Relaxed surfaces of MnAl3 (P-6m2)

Miller indices refer to the conventional cell with roughly a = 7.7 Å, c = 7.8 Å. A slab's termination, or an adsorbate's site, needn't be the most stable one. Unless it was free, the lattice is the bulk crystal's, which may come from another functional.

A (0001) slab (42 Al and 14 Mn atoms, net moment 6.4 μB), relaxed in r2SCAN with the first 24 atoms held:
56
Lattice="7.7526 0 0 -3.8763 6.714 0 0 0 29.9664" pbc="T T F"
Mn 0 1.6 12.783
Mn 3.876 2.238 12.783
Al -1.54 3.587 12.783
Al 1.54 3.587 12.783
Mn -2.491 5.914 12.783
Mn 2.491 5.914 12.783
Al 0 6.254 12.783
Al 2.299 1.327 14.404
Al 5.454 1.327 14.404
Al 3.876 4.06 14.404
Al 0 0 14.784
Al 0 2.546 15.182
Al -1.671 5.441 15.182
Al 1.671 5.441 15.182
Al 3.876 0.487 16.804
Mn 1.38 0.797 16.804
Mn 6.372 0.797 16.804
Al 2.36 3.113 16.804
Al 5.392 3.113 16.804
Al 0 4.476 16.804
Mn 3.876 5.12 16.804
Al 0 2.546 18.425
Al -1.671 5.441 18.425
Al 1.671 5.441 18.425
Al 0 2.02 7.287
Al -2.127 5.704 7.287
Al 2.127 5.704 7.287
Al 0 4.476 8.205
Al 3.876 0.523 8.645
Al 2.391 3.095 8.645
Al 5.361 3.095 8.645
Mn 1.369 0.79 8.879
Mn 6.384 0.79 8.879
Mn 3.876 5.134 8.879
Al 0 2.677 10.296
Al -1.558 5.376 10.296
Al 1.558 5.376 10.296
Al 0 0 10.828
Al 2.3 1.328 11.179
Al 5.453 1.328 11.179
Al 3.876 4.058 11.179
Al 0 0 18.799
Al 2.322 1.341 19.228
Al 5.43 1.341 19.228
Al 3.876 4.032 19.228
Mn 0 1.554 20.82
Mn -2.53 5.937 20.82
Mn 2.53 5.937 20.82
Al -1.474 3.625 20.855
Al 1.474 3.625 20.855
Al 0 6.178 20.855
Mn 3.876 2.238 20.961
Al 2.15 1.241 22.317
Al 5.603 1.241 22.317
Al 3.876 4.231 22.317
Al 0 0 23.002

A (10-11) slab (63 Al and 21 Mn atoms, net moment 7.6 μB), relaxed in r2SCAN with the first 34 atoms held:
84
Lattice="7.7526 0 0 3.8763 10.4763 0 0 0 29.3629" pbc="T T F"
Al 7.753 9.401 11.631
Al 3.876 3.407 11.915
Al 3.876 7.834 12.294
Mn 2.496 5.468 12.597
Mn 5.257 5.468 12.597
Al 7.753 5.27 12.835
Al 5.416 10.343 13.033
Al 10.089 10.343 13.033
Al 1.671 2.897 13.147
Al 6.081 2.897 13.147
Al 3.876 1.414 13.709
Al 6.175 7.65 13.728
Al 9.33 7.65 13.728
Mn 7.753 9.478 14.068
Mn 3.876 3.936 14.433
Al 3.876 6.508 14.503
Mn 3.876 9.069 14.558
Al 7.753 3.523 14.927
Al 6.081 5.386 15.226
Al 9.424 5.386 15.226
Al 7.753 1.041 15.369
Al 6.175 10.139 15.806
Al 9.33 10.139 15.806
Al 2.36 2.65 15.973
Al 5.392 2.65 15.973
Al 7.753 7.749 16.139
Mn 5.262 7.532 16.4
Mn 10.244 7.532 16.4
Al 3.876 5.098 16.785
Al 3.876 9.581 17.069
Al 7.753 3.531 17.448
Mn 1.38 1.165 17.751
Mn 6.372 1.165 17.751
Al 3.876 0.967 17.989
Al 3.876 1.575 7.037
Mn 6.422 9.756 7.399
Mn 9.083 9.756 7.399
Al 3.876 9.517 7.602
Al 5.762 7.25 7.863
Al 9.744 7.25 7.863
Al 2.327 4.464 8.029
Al 5.425 4.464 8.029
Al 1.545 1.503 8.453
Al 6.208 1.503 8.453
Al 7.753 5.74 8.845
Mn 7.753 3.334 8.919
Mn 7.753 8.21 9.273
Al 3.876 0.349 9.356
Mn 3.876 2.929 9.376
Al 3.876 7.782 9.614
Al 5.521 9.672 10.069
Al 9.985 9.672 10.069
Al 3.876 5.39 10.298
Al 1.567 3.976 10.686
Al 6.186 3.976 10.686
Al 6.207 7.001 10.844
Al 9.298 7.001 10.844
Al 7.753 1.574 10.958
Mn 2.484 1.365 11.226
Mn 5.269 1.365 11.226
Al 6.177 6.027 18.176
Al 9.328 6.027 18.176
Al 6.211 9.126 18.439
Al 9.294 9.126 18.439
Al 3.876 7.594 18.845
Al 2.31 3.343 18.872
Al 5.443 3.343 18.872
Mn 3.876 5.184 19.208
Al 7.753 2.189 19.639
Mn 3.876 10.102 19.554
Mn 7.753 4.794 19.68
Al 7.753 7.295 20.124
Al 2.268 0.973 20.323
Al 5.485 0.973 20.323
Al 2.276 5.854 20.985
Al 5.477 5.854 20.985
Al 5.311 8.614 21.112
Al 10.194 8.614 21.112
Al 3.876 3.414 21.189
Al 7.753 9.61 21.281
Mn 1.359 3.238 21.598
Mn 6.394 3.238 21.598
Al 7.753 0.891 21.918
Al 7.753 5.279 22.266

A (10-10) slab (42 Al and 14 Mn atoms, net moment 5.8 μB), relaxed in r2SCAN with the first 20 atoms held:
56
Lattice="7.7526 0 0 0 8.0421 0 0 0 27.2916" pbc="T T F"
Al 3.876 2.002 11.2
Al 3.876 6.04 11.2
Al 0 0 11.66
Mn 2.491 0 11.999
Mn 5.262 0 11.999
Al 1.671 2.399 12.473
Al 6.081 2.399 12.473
Al 1.671 5.643 12.473
Al 6.081 5.643 12.473
Mn 3.876 4.021 12.793
Al 0 4.021 13.438
Al 3.876 1.621 13.854
Al 3.876 6.421 13.854
Al 1.54 0 14.327
Al 6.213 0 14.327
Al 2.36 4.021 14.8
Al 5.392 4.021 14.8
Al 0 2.399 15.368
Al 0 5.643 15.368
Mn 3.876 0 15.676
Al 0 1.876 7.516
Al 0 6.166 7.516
Al 2.209 0 7.669
Al 5.544 0 7.669
Al 1.52 4.021 8.037
Al 6.233 4.021 8.037
Al 3.876 2.532 8.549
Al 3.876 5.51 8.549
Mn 0 0 9.018
Mn 3.876 0 9.574
Al 1.611 1.637 9.878
Al 6.142 1.637 9.878
Al 1.611 6.405 9.878
Al 6.142 6.405 9.878
Mn 2.51 4.021 10.437
Mn 5.243 4.021 10.437
Al 0 4.021 10.63
Mn 0 0 16.321
Al 2.324 1.649 16.577
Al 5.428 1.649 16.577
Al 2.324 6.393 16.577
Al 5.428 6.393 16.577
Mn 1.366 4.021 17.089
Mn 6.386 4.021 17.089
Al 3.876 4.021 17.42
Al 0 2.013 17.991
Al 0 6.029 17.991
Al 3.876 0 18.388
Mn 1.403 0 18.67
Mn 6.35 0 18.67
Al 2.367 2.476 19.185
Al 5.386 2.476 19.185
Al 2.367 5.566 19.185
Al 5.386 5.566 19.185
Mn 0 4.021 19.579
Al 3.876 4.021 20.686

A (21-31) slab (105 Al and 35 Mn atoms, net moment 16.3 μB), relaxed in r2SCAN with the first 49 atoms held:
140
Lattice="11.1704 0 0 -2.281 15.4849 0 0 0 26.1346" pbc="T T F"
Al 2.671 7.714 11.142
Mn 6.952 6.598 11.193
Al 9.317 7.733 11.151
Al 2.252 11.996 11.22
Al 8.677 1.983 11.27
Mn 0.205 1.427 11.358
Mn 4.061 3.388 11.42
Al 7.366 14.952 11.592
Al 4.541 5.885 11.735
Al -0.554 12.267 11.98
Mn 5.037 8.389 12.055
Al 0.482 9.761 12.127
Mn 8.889 10.356 12.111
Al -0.158 4.011 12.245
Al 6.357 4.152 12.313
Mn 2.138 5.185 12.285
Al 4.577 15.249 12.259
Al 6.127 10.715 12.586
Mn 6.199 13.148 12.746
Al -1.024 15.059 12.693
Al 0.409 6.949 12.757
Al 7.448 8.411 12.95
Al 1.932 2.468 13.036
Al 1.781 14.296 12.956
Al 8.685 3.663 13.149
Al 3.304 9.874 13.113
Al 4.721 1.762 13.221
Al 8.692 6.18 13.289
Al 10.323 1.541 13.64
Mn 1.572 11.628 13.613
Al 8.461 12.744 13.562
Al 3.937 12.762 13.571
Al 3.297 7.012 13.69
Mn 5.994 6.457 13.778
Mn 9.851 8.417 13.84
Al 4.267 4.496 14.012
Al -0.84 10.915 14.155
Al 7.517 1.812 14.4
Mn -0.344 13.418 14.475
Al 6.272 14.79 14.547
Mn 3.509 15.386 14.531
Al 1.478 4.793 14.679
Al 5.632 9.041 14.666
Al 0.977 9.181 14.733
Mn 7.928 10.215 14.705
Al 3.027 0.26 15.006
Al 7.047 4.603 15.114
Mn 3.1 2.693 15.166
Al 6.199 11.978 15.177
Al 1.805 11.151 6.937
Al 5.871 8.062 7.036
Al 10.393 2.315 7.222
Mn 8.411 0.4 7.259
Mn 2.294 13.707 7.31
Al 8.886 15.049 7.415
Al 4.644 5.695 7.492
Mn -0.574 10.334 7.496
Mn 5.769 3.18 7.729
Al 8.084 9.471 7.705
Al 5.611 0.61 7.818
Al 3.832 9.485 7.772
Al 1.209 4.084 8.029
Al 4.774 13.719 7.993
Al 9.761 5.079 8.059
Al 8.86 12.236 8.068
Al 0.529 15.278 8.229
Al -0.921 7.783 8.292
Al 2.079 7.315 8.416
Al 6.085 11.314 8.569
Al 3.495 2.602 8.681
Al 8.075 2.725 8.701
Al 7.628 6.909 8.787
Mn 1.125 1.51 8.851
Mn 3.315 11.822 8.92
Al 0.495 12.537 8.966
Mn 7.108 13.822 8.987
Al 1.561 9.963 9.315
Al 9.934 0.81 9.356
Mn 3.132 5.286 9.621
Al 4.924 7.465 9.568
Al 5.896 4.717 9.734
Mn 10.423 3.31 9.756
Mn 7.498 0.103 9.866
Al -1.239 10.218 9.919
Al -1.518 14.492 10.025
Al 2.743 14.453 9.98
Al 0.41 5.664 10.132
Mn 0.405 8.103 10.347
Al 5.771 1.879 10.355
Al 7.088 9.266 10.377
Al 4.315 10.109 10.429
Al 1.703 3.324 10.533
Al 5.026 12.956 10.593
Al 8.664 4.854 10.665
Al 7.829 12.205 10.801
Al 2.946 0.897 10.881
Al 7.692 7.471 15.432
Al 2.071 13.43 15.351
Al 9.776 3.788 15.489
Al -2.074 14.947 15.462
Al -0.679 6.769 15.59
Al 3.279 11.009 15.669
Al 4.964 6.525 15.939
Mn 9.647 1.164 16.045
Al 0.809 2.308 15.982
Al 5.359 2.253 15.982
Mn 0.631 11.532 16.115
Al 9.101 12.241 16.207
Mn 4.46 13.436 16.183
Al 2.216 6.988 16.45
Al -1.106 9.649 16.511
Al 7.257 0.42 16.557
Mn 7.725 2.932 16.971
Al 3.246 4.359 16.99
Mn 0.368 4.961 16.989
Al 7.165 9.74 17.101
Al 0.094 14.11 17.094
Mn 2.58 15.213 17.063
Al 6.904 14.089 17.163
Al 4.396 8.874 17.332
Al 8.69 5.308 17.491
Mn 8.903 7.782 17.541
Al 1.635 9.769 17.512
Al 3.127 1.449 17.568
Al 5.131 11.544 17.696
Al 2.423 12.678 17.844
Al 5.945 4.455 17.919
Al 10.072 2.989 18.027
Al 0.281 0.626 18.081
Al 6.614 7.172 18.188
Al 0.075 7.437 18.211
Mn 4.27 6.368 18.274
Al 6.012 1.608 18.545
Al -0.315 11.695 18.457
Mn 1.414 3.043 18.572
Mn 8.72 0.831 18.67
Al 9.052 13.543 18.661
Al 4.509 14.393 18.69
Al 1.896 5.605 18.914
Al 2.588 8.062 19.147

A (20-21) slab (84 Al and 28 Mn atoms, net moment 12.3 μB), relaxed in r2SCAN with the first 44 atoms held:
112
Lattice="7.7526 0 0 3.8763 17.4292 0 0 0 26.2838" pbc="T T F"
Al 3.876 14.666 10.875
Al 3.876 10.27 10.967
Mn 6.367 14.535 11.188
Mn 9.138 14.535 11.188
Al 7.753 16.69 11.221
Mn 2.496 1.431 11.264
Mn 5.257 1.431 11.264
Al 7.753 1.312 11.549
Mn 7.753 5.697 11.483
Al 1.578 3.85 11.699
Al 6.175 3.85 11.699
Mn 3.876 5.451 12.072
Al 3.876 8.03 12.123
Al 6.236 9.745 12.224
Al 9.269 9.745 12.224
Al 7.753 12.324 12.275
Al 5.548 16.567 12.549
Al 9.957 16.567 12.549
Al 3.876 2.988 12.777
Al 1.578 6.843 12.948
Al 6.175 6.843 12.948
Al 5.416 13.638 13.336
Al 10.089 13.638 13.336
Al 3.876 11.023 13.372
Mn 3.876 0.51 13.47
Al 7.753 15.317 13.524
Al 1.671 2.13 13.799
Al 6.081 2.13 13.799
Al 7.753 4.658 13.973
Al 7.753 0.262 14.064
Mn 2.491 4.527 14.286
Mn 5.262 4.527 14.286
Al 3.876 6.682 14.319
Mn 2.496 8.853 14.362
Mn 5.257 8.853 14.362
Al 7.753 8.734 14.647
Mn 7.753 13.119 14.581
Al 6.175 11.272 14.797
Al 9.33 11.272 14.797
Mn 3.876 12.873 15.17
Al 3.876 15.452 15.221
Al 6.236 17.167 15.322
Al 9.269 17.167 15.322
Al 3.876 2.316 15.373
Al 7.753 13.566 7.124
Al 7.753 0.72 7.223
Al 6.274 16.307 7.165
Al 9.232 16.307 7.165
Al 3.876 2.566 7.269
Mn 7.753 3.253 7.261
Al 2.39 4.649 7.751
Al 5.362 4.649 7.751
Al 7.753 9.215 7.81
Al 3.876 7.041 8.042
Mn 6.432 6.982 8.105
Mn 9.073 6.982 8.105
Mn 6.431 11.449 8.127
Mn 9.074 11.449 8.127
Mn 3.876 15.861 8.143
Al 3.876 11.448 8.461
Al 5.44 13.916 8.541
Al 10.065 13.916 8.541
Al 3.876 0.726 9.058
Al 1.501 2.327 9.133
Al 6.252 2.327 9.133
Mn 7.753 15.469 9.059
Al 7.753 4.872 9.2
Al 2.265 9.169 9.192
Al 5.488 9.169 9.192
Al 7.753 13.019 9.688
Al 5.437 16.857 9.829
Al 10.069 16.857 9.829
Al 3.876 3.549 10.09
Al 2.349 6.194 10.287
Al 5.403 6.194 10.287
Mn 7.753 10.524 10.347
Al 7.753 7.94 10.375
Al 5.525 12.163 10.694
Al 9.981 12.163 10.694
Al 1.536 6.666 15.773
Al 6.217 6.666 15.773
Al 3.876 10.4 15.87
Al 6.136 14.253 16.013
Al 9.369 14.253 16.013
Al 1.532 3.574 16.398
Al 6.221 3.574 16.398
Al 7.753 1.01 16.532
Mn 3.876 7.941 16.494
Al 3.876 5.337 16.618
Al 6.152 9.445 16.875
Al 9.353 9.445 16.875
Al 7.753 12.093 17.083
Mn 5.227 11.954 17.436
Mn 10.278 11.954 17.436
Mn 5.248 16.296 17.462
Mn 10.258 16.296 17.462
Mn 3.876 3.101 17.653
Al 3.876 14.142 17.73
Al 7.753 16.238 17.75
Al 7.753 5.445 17.937
Al 2.357 1.207 18
Al 5.396 1.207 18
Al 7.753 8.007 18.368
Al 3.876 9.801 18.415
Mn 7.753 2.931 18.451
Al 2.451 7.133 18.468
Al 5.302 7.133 18.468
Al 6.395 14.085 18.645
Al 9.11 14.085 18.645
Al 2.346 4.489 18.925
Al 5.407 4.489 18.925
Al 7.753 0.306 19.052

A (21-32) slab (105 Al and 35 Mn atoms, net moment 17.2 μB), relaxed in r2SCAN with the first 46 atoms held:
140
Lattice="11.1704 0 0 -0.4093 17.462 0 0 0 24.4998" pbc="T T F"
Mn 9.233 1.806 10.304
Al 4.213 6.329 10.345
Al 2.123 4.597 10.423
Mn 2.69 0.063 10.461
Al 7.002 7.048 10.471
Al 7.874 13.573 10.718
Al 3.448 15.405 10.76
Mn 4.218 11.051 10.922
Al 10.761 12.653 10.882
Mn 6.342 4.821 11.432
Al 7.108 0.546 11.523
Al 10.966 3.193 11.488
Al 2.618 2.209 11.618
Al 3.538 8.819 11.86
Al 6.343 9.622 11.939
Al 7.866 15.804 11.892
Al 1.853 11.285 12.033
Al 8.499 11.272 12.017
Mn 1.32 14.061 12.044
Mn 5.381 2.338 12.199
Al 3.939 4.456 12.245
Al 10.958 6.036 12.153
Al 9.14 8.465 12.176
Al 9.914 0.476 12.327
Mn 2.486 6.578 12.304
Al 3.722 13.195 12.254
Al 8.143 2.886 12.432
Mn 6.134 12.322 12.45
Al 5.539 15.012 12.449
Al 1.114 16.844 12.491
Al 4.312 0.101 12.617
Mn 10.761 10.578 12.607
Al 10.194 15.112 12.569
Al 5.183 6.626 12.864
Al 0.758 8.458 12.906
Al 8.071 5.706 13.028
Mn 1.528 4.104 13.068
Al 7.866 13.708 13.634
Mn 3.242 15.336 13.578
Al 4.008 11.061 13.669
Al 10.689 12.724 13.764
Al 0.848 1.872 14.006
Al 5.176 8.857 14.038
Al 3.653 2.675 14.085
Al 5.809 4.325 14.163
Mn 9.8 7.114 14.19
Al 10.365 7.446 6.762
Al 2.472 10.475 7.013
Mn 1.012 1.168 7.17
Al 7.956 15.843 7.508
Al 4.964 17.044 7.553
Al 9.682 0.811 7.719
Al 9.405 5.247 7.687
Mn 7.075 10.409 7.697
Al 1.303 14.107 7.671
Al 5.7 2.337 7.79
Al 7.789 7.653 7.786
Al 3.103 7.801 7.873
Al 9.614 9.673 7.877
Mn -0.342 16.183 7.872
Mn 8.358 2.958 8.027
Al 3.584 5.048 7.989
Al 2.246 16.734 8.034
Al 0.974 5.911 8.05
Al 7.009 13.253 8.127
Al 4.026 14.48 8.13
Mn 0.856 8.786 8.18
Al 0.315 11.589 8.23
Al 4.593 11.659 8.215
Mn 5.433 7.005 8.27
Al 9.776 13.911 8.349
Al 6.644 4.868 8.49
Al 11.018 3.221 8.646
Al 2.729 2.207 8.74
Mn 7.362 0.529 8.786
Mn 9.039 11.705 9.282
Al 5.252 9.188 9.413
Al 9.914 7.255 9.605
Al 2.423 10.06 9.61
Al 6.235 15.706 9.659
Al 9.087 16.615 9.802
Al 0.427 0.797 9.884
Mn 4.482 3.578 9.897
Al 2.472 12.902 9.863
Al 4.954 0.877 9.968
Mn 8.109 9.281 10.04
Al 6.881 2.736 10.109
Al 6.603 11.403 10.053
Al 0.622 15.423 10.096
Mn 5.164 13.501 10.182
Al 1.464 7.459 10.257
Al 10.794 9.823 10.273
Al 8.859 4.618 10.361
Al 10.31 4.337 14.103
Al 6.493 1.425 14.239
Mn 2.294 12.88 14.335
Al 1.015 6.211 14.402
Al 0.835 14.965 14.409
Al 7.968 16.509 14.37
Mn 10.559 17.073 14.418
Mn 3.424 5.426 14.521
Al 2.852 8.015 14.52
Al 6.833 11.028 14.451
Al 9.602 9.888 14.635
Al 5.073 13.4 14.58
Al 7.547 8.19 14.747
Mn 8.057 3.594 14.833
Al 1.174 10.662 14.75
Al 5.208 16.235 14.884
Al 9.273 1.463 15.012
Al 2.078 17.279 15.009
Mn 9.608 14.655 15.202
Al 1.451 3.934 15.806
Al 5.14 6.766 15.831
Mn 0.554 8.382 15.761
Al 8.015 5.773 16.017
Al 8.94 12.452 16.167
Al 0.41 13.116 16.349
Al 2.605 14.723 16.328
Al 7.368 14.794 16.372
Mn 7.058 0.181 16.461
Mn 10.743 5.889 16.503
Al 3.54 12.024 16.451
Al 6.412 2.81 16.601
Al 4.13 4.162 16.592
Al 5.292 9.712 16.595
Mn 7.876 10.22 16.62
Al 0.322 1.192 16.659
Al 2.993 1.756 16.746
Al 9.913 3.429 16.664
Al 2.276 6.517 16.724
Al 9.42 8.13 16.782
Mn 0.344 15.952 16.768
Al 9.123 16.782 16.751
Al 2.513 9.441 16.909
Mn 4.965 14.475 16.941
Al 10.721 10.516 17.027
Al 6.293 12.266 17.005
Al 3.973 16.989 17.138
Mn 6.918 7.798 17.366

A (11-20) slab (63 Al and 21 Mn atoms, net moment 8.7 μB), relaxed in r2SCAN with the first 28 atoms held:
84
Lattice="8.0421 0 0 0 13.428 0 0 0 24.5287" pbc="T T F"
Al 2.002 0 11.016
Al 6.04 0 11.016
Mn 4.021 1.594 11.016
Al 1.621 2.654 11.016
Al 6.421 2.654 11.016
Mn 0 4.476 11.016
Al 4.021 6.227 11.016
Al 0 7.174 11.016
Al 4.021 8.952 11.016
Al 2.399 10.882 11.016
Al 5.643 10.882 11.016
Mn 0 11.828 11.016
Mn 0 0.8 12.402
Mn 4.021 12.631 12.397
Al 4.021 3.601 12.532
Al 1.621 5.387 12.594
Al 6.421 5.387 12.594
Al 0 9.841 12.556
Al 2.399 7.987 12.688
Al 5.643 7.987 12.688
Al 2.399 1.273 13.221
Al 5.643 1.273 13.221
Al 1.621 12.101 13.315
Al 6.421 12.101 13.315
Al 0 3.127 13.353
Al 4.021 10.315 13.377
Mn 4.021 5.917 13.512
Mn 0 7.514 13.507
Al 4.021 1.972 6.511
Mn 0 11.303 6.944
Al 2.018 6.646 6.956
Al 6.024 6.646 6.956
Mn 4.021 8.239 7.133
Al 1.631 9.377 7.144
Al 6.411 9.377 7.144
Al 2.489 3.993 7.23
Al 5.553 3.993 7.23
Mn 0 5.083 7.172
Al 4.021 12.924 7.202
Al 0 0.425 7.254
Mn 4.021 5.907 8.524
Mn 0 7.453 8.502
Al 4.021 10.357 8.569
Al 0 3.054 8.659
Al 1.659 12.115 8.686
Al 6.383 12.115 8.686
Al 2.523 1.359 8.753
Al 5.519 1.359 8.753
Al 2.4 7.936 9.294
Al 5.642 7.936 9.294
Al 1.627 5.374 9.431
Al 6.415 5.374 9.431
Al 0 9.82 9.439
Al 4.021 3.642 9.56
Mn 0 0.793 9.722
Mn 4.021 12.627 9.712
Al 4.021 12.731 14.764
Al 0 0.492 14.872
Al 2.499 4.035 14.902
Al 5.543 4.035 14.902
Al 2.007 6.69 14.906
Al 6.036 6.69 14.906
Mn 4.021 8.313 14.91
Al 1.626 9.393 14.909
Al 6.416 9.393 14.909
Mn 0 5.059 14.954
Mn 0 11.265 14.964
Al 4.021 1.85 15.354
Mn 4.021 5.958 16.324
Mn 0 7.471 16.323
Al 0 2.9 16.353
Al 1.784 12.13 16.42
Al 6.258 12.13 16.42
Al 4.021 10.419 16.53
Al 0 9.882 17.123
Al 1.503 5.36 17.153
Al 6.539 5.36 17.153
Al 2.522 8.064 17.152
Al 5.52 8.064 17.152
Mn 4.021 13.104 17.211
Al 2.201 1.605 17.28
Al 5.841 1.605 17.28
Mn 0 0.381 17.426
Al 4.021 3.676 17.407

A (11-21) slab (63 Al and 21 Mn atoms, net moment 9 μB), relaxed in r2SCAN with the first 31 atoms held:
84
Lattice="11.1704 0 0 3.0995 10.7318 0 0 0 24.7758" pbc="T T F"
Mn 10.618 8.986 10.513
Al 10.412 6.17 10.632
Al 2.031 5.44 10.652
Mn 10.417 1.428 11.011
Al 7.633 5.13 11.011
Al 5.994 7.308 11.011
Al 5.862 2.748 11.39
Al 8.889 10.598 11.37
Mn 3.1 3.332 11.509
Al 6.002 9.729 11.715
Al 4.827 5.223 11.813
Al 1.658 1.247 11.888
Al 12.747 7.926 12.04
Al 11.507 3.575 12.053
Mn 3.304 9.889 12.254
Al 11.777 10.45 12.293
Al 8.685 2.636 12.377
Mn 4.061 1.053 12.757
Mn 11.58 5.908 12.757
Al 9.958 8.065 12.757
Al 4.356 7.782 13.137
Al 7.162 6.979 13.221
Mn 6.952 4.231 13.26
Al 2.671 5.33 13.461
Al 9.317 5.347 13.474
Al 4.541 3.415 13.626
Al 11.012 1.474 13.701
Al 6.357 1.595 13.799
Mn 2.138 2.609 14.005
Al 7.821 9.794 14.144
Al 5.032 10.524 14.124
Al 11.362 3.004 7.154
Al 4.272 1.026 7.427
Al 1.724 0.78 7.538
Mn 7.772 7.767 7.504
Al 3.1 9.068 7.91
Mn 11.601 9.713 7.987
Al 10.243 7.52 8.199
Al 10.296 0.949 8.322
Al 11.636 5.238 8.277
Al 3.352 6.203 8.284
Al 6.109 6.086 8.637
Al 8.933 9.907 8.565
Al 7.111 3.479 8.725
Mn 8.67 5.503 8.72
Al 5.954 9.035 8.809
Al 4.299 3.732 9.228
Mn 12.561 7.431 9.248
Mn 5.728 1.56 9.267
Al 1.295 2.664 9.633
Al 9.783 3.412 9.576
Mn 4.237 10.579 9.835
Al 8.03 0.991 9.909
Al 3.476 1.03 10.03
Al 13.004 9.811 10.14
Al 8.363 7.807 10.189
Al 3.678 8.042 10.364
Al 13.445 9.457 14.382
Mn 5.046 5.781 14.484
Al 11.647 4.342 14.74
Al 11.64 7.205 14.832
Mn 8.931 7.714 15.016
Al 10.699 9.824 14.994
Al 8.709 3.174 15.185
Al 7.48 5.59 15.442
Al 6.013 7.944 15.491
Al 4.269 1.627 15.68
Mn 5.977 3.582 15.722
Al 3.275 7.039 15.818
Al 3.301 4.256 15.965
Al 9.81 0.705 16.245
Mn 9.909 5.485 16.204
Al 1.48 1.519 16.282
Mn 6.258 10.241 16.291
Al 7.01 1.429 16.513
Mn 12.769 8.712 16.622
Al 3.916 9.585 16.746
Al 8.628 9.825 16.88
Al 10.859 3.306 17.056
Al 5.457 5.819 17.121
Al 12.361 5.842 17.077
Al 10.442 7.775 17.202
Mn 7.767 7.33 17.458
Al 11.143 10.216 17.842

A (10-12) slab (84 Al and 28 Mn atoms, net moment 12.1 μB), relaxed in r2SCAN with the first 42 atoms held:
112
Lattice="7.7526 0 0 0 15.652 0 0 0 27.8555" pbc="T T F"
Al 3.876 1.789 11.367
Mn 0 4.831 11.436
Al 3.876 4.278 11.767
Al 2.299 8.57 11.994
Al 5.454 8.57 11.994
Al 1.54 11.341 12.224
Al 6.213 11.341 12.224
Al 0 7.236 12.349
Al 3.876 15.053 12.334
Al 1.516 3.109 12.467
Al 6.236 3.109 12.467
Al 2.205 5.939 12.662
Al 5.548 5.939 12.662
Mn 3.876 10.184 12.917
Mn 0 9.636 13.245
Al 1.671 14.165 13.329
Al 6.081 14.165 13.329
Al 3.876 12.58 13.372
Mn 2.496 1.122 13.657
Mn 5.257 1.122 13.657
Al 0 0.856 13.816
Al 0 5.154 14.039
Al 3.876 3.455 14.15
Al 3.876 7.869 14.303
Mn 1.385 7.578 14.477
Mn 6.367 7.578 14.477
Al 2.299 10.236 14.776
Al 5.454 10.236 14.776
Al 0 11.681 14.817
Mn 3.876 14.723 14.885
Al 0 14.17 15.216
Al 1.578 2.81 15.443
Al 6.175 2.81 15.443
Al 2.337 5.581 15.673
Al 5.416 5.581 15.673
Al 3.876 1.476 15.799
Al 0 9.293 15.784
Al 2.36 13.001 15.917
Al 5.392 13.001 15.917
Al 1.671 0.179 16.112
Al 6.081 0.179 16.112
Mn 0 4.424 16.366
Al 3.876 15.256 7.165
Al 0 1.294 7.31
Mn 1.359 3.456 7.535
Mn 6.394 3.456 7.535
Al 3.876 3.622 7.682
Al 0 10.216 7.813
Al 2.473 6.035 7.919
Al 5.28 6.035 7.919
Mn 3.876 10.583 8.051
Al 0 7.723 8.186
Al 1.682 14.425 8.589
Al 6.07 14.425 8.589
Al 3.876 13 8.723
Al 2.374 1.436 8.763
Al 5.378 1.436 8.763
Al 0 5.206 8.763
Al 2.401 8.832 9.05
Al 5.352 8.832 9.05
Al 1.603 11.61 9.267
Al 6.149 11.61 9.267
Mn 0 0.23 9.479
Al 0 2.642 9.942
Al 2.162 4.274 9.917
Al 5.59 4.274 9.917
Mn 3.876 15.361 9.869
Mn 1.37 6.845 10.23
Mn 6.383 6.845 10.23
Al 3.876 6.615 10.309
Al 0 9.301 10.55
Al 3.876 10.95 10.616
Al 0 13.62 10.822
Mn 2.498 13.32 10.993
Mn 5.255 13.32 10.993
Al 1.577 0.347 11.322
Al 6.175 0.347 11.322
Mn 3.876 3.897 16.698
Al 0 6.836 16.777
Al 2.359 8.348 16.844
Al 5.393 8.348 16.844
Mn 1.395 10.983 17.122
Mn 6.358 10.983 17.122
Al 3.876 10.775 17.155
Al 3.876 15.083 17.54
Al 0 13.189 17.598
Al 0 2.146 17.818
Mn 2.503 1.898 17.911
Mn 5.249 1.898 17.911
Al 3.876 6.157 18.126
Al 1.61 4.502 18.18
Al 6.143 4.502 18.18
Mn 0 8.984 18.293
Al 2.379 12.615 18.905
Al 5.373 12.615 18.905
Al 1.492 15.512 19.119
Al 6.261 15.512 19.119
Al 2.38 9.743 19.244
Al 5.372 9.743 19.244
Al 3.876 3.579 19.299
Al 1.401 7.232 19.37
Al 6.352 7.232 19.37
Al 0 11.186 19.446
Mn 3.876 14.321 20.037
Al 3.876 1.14 20.167
Al 1.435 2.722 20.242
Al 6.318 2.722 20.242
Mn 0 13.662 20.166
Mn 2.544 5.337 20.541
Mn 5.209 5.337 20.541
Al 3.876 7.608 20.461
Al 0 5.061 20.576
